Relaxed crystal structures

Li2MgSiO4 (P21/c), relaxed in r2SCAN:
{"group": "P2_1/n", "cell": {"a": 6.27, "b": 10.676, "c": 4.983, "beta": 90.53}, "sites": [["Li", "4e", -0.0031, 0.1621, 0.3081], ["Li", "4e", 0.7375, 0.4257, 0.2035], ["Mg", "4e", 0.4996, 0.1652, 0.3084], ["Si", "4e", 0.249, 0.4134, 0.3133], ["O", "4e", 0.0337, 0.3407, 0.2045], ["O", "4e", 0.4609, 0.3395, 0.2064], ["O", "4e", 0.2489, 0.0579, 0.2924], ["O", "4e", 0.7472, 0.0902, 0.1418]]}

Li2MgGeO4 (P21/c), relaxed in r2SCAN:
{"group": "P2_1/n", "cell": {"a": 6.388, "b": 10.914, "c": 5.095, "beta": 90.57}, "sites": [["Li", "4e", -0.0042, 0.1639, 0.3142], ["Li", "4e", 0.7401, 0.4237, 0.1962], ["Mg", "4e", 0.5015, 0.1671, 0.3145], ["Ge", "4e", 0.2496, 0.4153, 0.3174], ["O", "4e", 0.0237, 0.3376, 0.2035], ["O", "4e", 0.4725, 0.3371, 0.206], ["O", "4e", 0.2491, 0.0669, 0.2938], ["O", "4e", 0.7464, 0.0884, 0.1634]]}

Li2MgGeO4 (Pc), relaxed in r2SCAN:
{"group": "Pn", "cell": {"a": 6.359, "b": 5.468, "c": 4.991, "beta": 90.18}, "sites": [["Li", "2a", 0.751, 0.3246, 0.99], ["Li", "2a", 0.4988, 0.8399, 0.9896], ["Mg", "2a", 0.2466, 0.3352, 0.9893], ["Ge", "2a", -0.0002, 0.8331, 0.9965], ["O", "2a", 0.2265, 0.6782, 0.8849], ["O", "2a", 0.7721, 0.6788, 0.8836], ["O", "2a", 0.0021, 0.1383, 0.8868], ["O", "2a", 0.4974, 0.1768, 0.8493]]}

Li2MgGeO4 (Pnma), relaxed in r2SCAN:
{"group": "Pnma", "cell": {"a": 10.946, "b": 6.306, "c": 5.022}, "sites": [["Li", "8d", 0.4142, 0.4985, 0.3201], ["Mg", "4c", 0.1664, 0.75, 0.3216], ["Ge", "4c", 0.1636, 0.25, 0.3283], ["O", "8d", 0.09, 0.4809, 0.2155], ["O", "4c", 0.3167, 0.25, 0.2143], ["O", "4c", 0.3344, 0.75, 0.1791]]}
